Relaxed surfaces of As3Zr2Lu (R-3m)

Miller indices refer to the conventional cell with roughly a = 3.9 Å, c = 58.3 Å. A slab's termination, or an adsorbate's site, needn't be the most stable one. Unless it was free, the lattice is the bulk crystal's, which may come from another functional.

A (10-14) slab (18 As, 6 Lu and 12 Zr atoms), relaxed in r2SCAN:
36
Lattice="3.8814 0 0 0 20.008 0 0 0 27.5883" pbc="T T F"
As 0 1.147 7.896
Zr 1.941 2.959 8.643
As 0 4.817 8.952
Zr 1.941 19.914 9.384
Lu 1.941 6.64 9.812
As 0 8.571 10.305
As 0 18.388 10.507
As 1.941 1.934 11.091
Lu 1.941 10.304 11.276
Zr 0 3.814 11.673
As 0 12.264 11.859
Zr 1.941 17.383 12.078
As 1.941 5.609 12.296
Zr 0 0.492 12.476
Zr 1.941 13.854 12.885
Lu 0 7.437 13.02
As 0 15.805 13.341
As 1.941 9.251 13.794
As 1.941 19.255 13.794
As 0 2.697 14.248
Lu 0 11.065 14.568
Zr 1.941 4.648 14.703
Zr 0 18.01 15.112
As 1.941 12.893 15.292
Zr 1.941 1.12 15.511
As 0 6.238 15.729
Zr 0 14.688 15.916
Lu 1.941 8.198 16.312
As 1.941 16.568 16.497
As 0 0.114 17.081
As 0 9.931 17.284
Lu 1.941 11.862 17.776
Zr 1.941 18.596 18.205
As 0 13.685 18.636
Zr 1.941 15.544 18.945
As 0 17.355 19.693

A (10-14) slab with H added as an adsorbate (36 As, 1 H, 12 Lu and 24 Zr atoms), relaxed in r2SCAN with the first 38 atoms held:
73
Lattice="7.7627 0 0 0 20.008 0 0 0 27.5883" pbc="T T F"
As 0 1.147 6.646
As 3.881 1.147 6.646
Zr 1.941 2.959 7.393
Zr 5.822 2.959 7.393
As 0 4.817 7.702
As 3.881 4.817 7.702
Zr 1.941 19.914 8.134
Zr 5.822 19.914 8.134
Lu 1.941 6.64 8.562
Lu 5.822 6.64 8.562
As 0 8.571 9.055
As 3.881 8.571 9.055
As 0 18.388 9.257
As 3.881 18.388 9.257
As 1.941 1.934 9.841
As 5.822 1.934 9.841
Lu 1.941 10.304 10.026
Lu 5.822 10.304 10.026
Zr 0 3.814 10.423
Zr 3.881 3.814 10.423
As 0 12.264 10.609
As 3.881 12.264 10.609
Zr 1.941 17.383 10.828
Zr 5.822 17.383 10.828
As 1.941 5.609 11.046
As 5.822 5.609 11.046
Zr 0 0.492 11.226
Zr 3.881 0.492 11.226
Zr 1.941 13.854 11.635
Zr 5.822 13.854 11.635
Lu 0 7.437 11.77
Lu 3.881 7.437 11.77
As 0 15.805 12.091
As 3.881 15.805 12.091
As 1.941 9.251 12.544
As 5.822 9.251 12.544
As 1.941 19.255 12.544
As 5.822 19.255 12.544
As 3.918 2.687 12.939
As 7.726 2.686 12.939
Lu 0.001 11.063 13.318
Lu 3.881 11.063 13.318
Zr 5.822 4.654 13.451
Zr 1.94 4.557 13.572
Zr 0.01 18.012 13.871
Zr 3.871 18.012 13.871
As 1.941 12.893 14.043
As 5.822 12.892 14.042
Zr 5.822 1.128 14.259
Zr 1.941 1.261 14.299
As 3.885 6.227 14.484
As 7.759 6.227 14.484
Zr 3.883 14.686 14.66
Zr 7.761 14.686 14.66
H 1.943 3.144 15.106
Lu 1.94 8.187 15.061
Lu 5.822 8.19 15.059
As 1.941 16.573 15.249
As 5.822 16.573 15.245
As 3.882 0.136 15.833
As 7.762 0.135 15.833
As 0 9.93 16.031
As 3.881 9.93 16.031
Lu 1.941 11.861 16.527
Lu 5.822 11.861 16.527
Zr 1.941 18.614 16.946
Zr 5.822 18.609 16.943
As 0 13.692 17.381
As 3.881 13.692 17.38
Zr 1.941 15.553 17.695
Zr 5.822 15.551 17.692
As 0.001 17.369 18.441
As 3.881 17.369 18.441
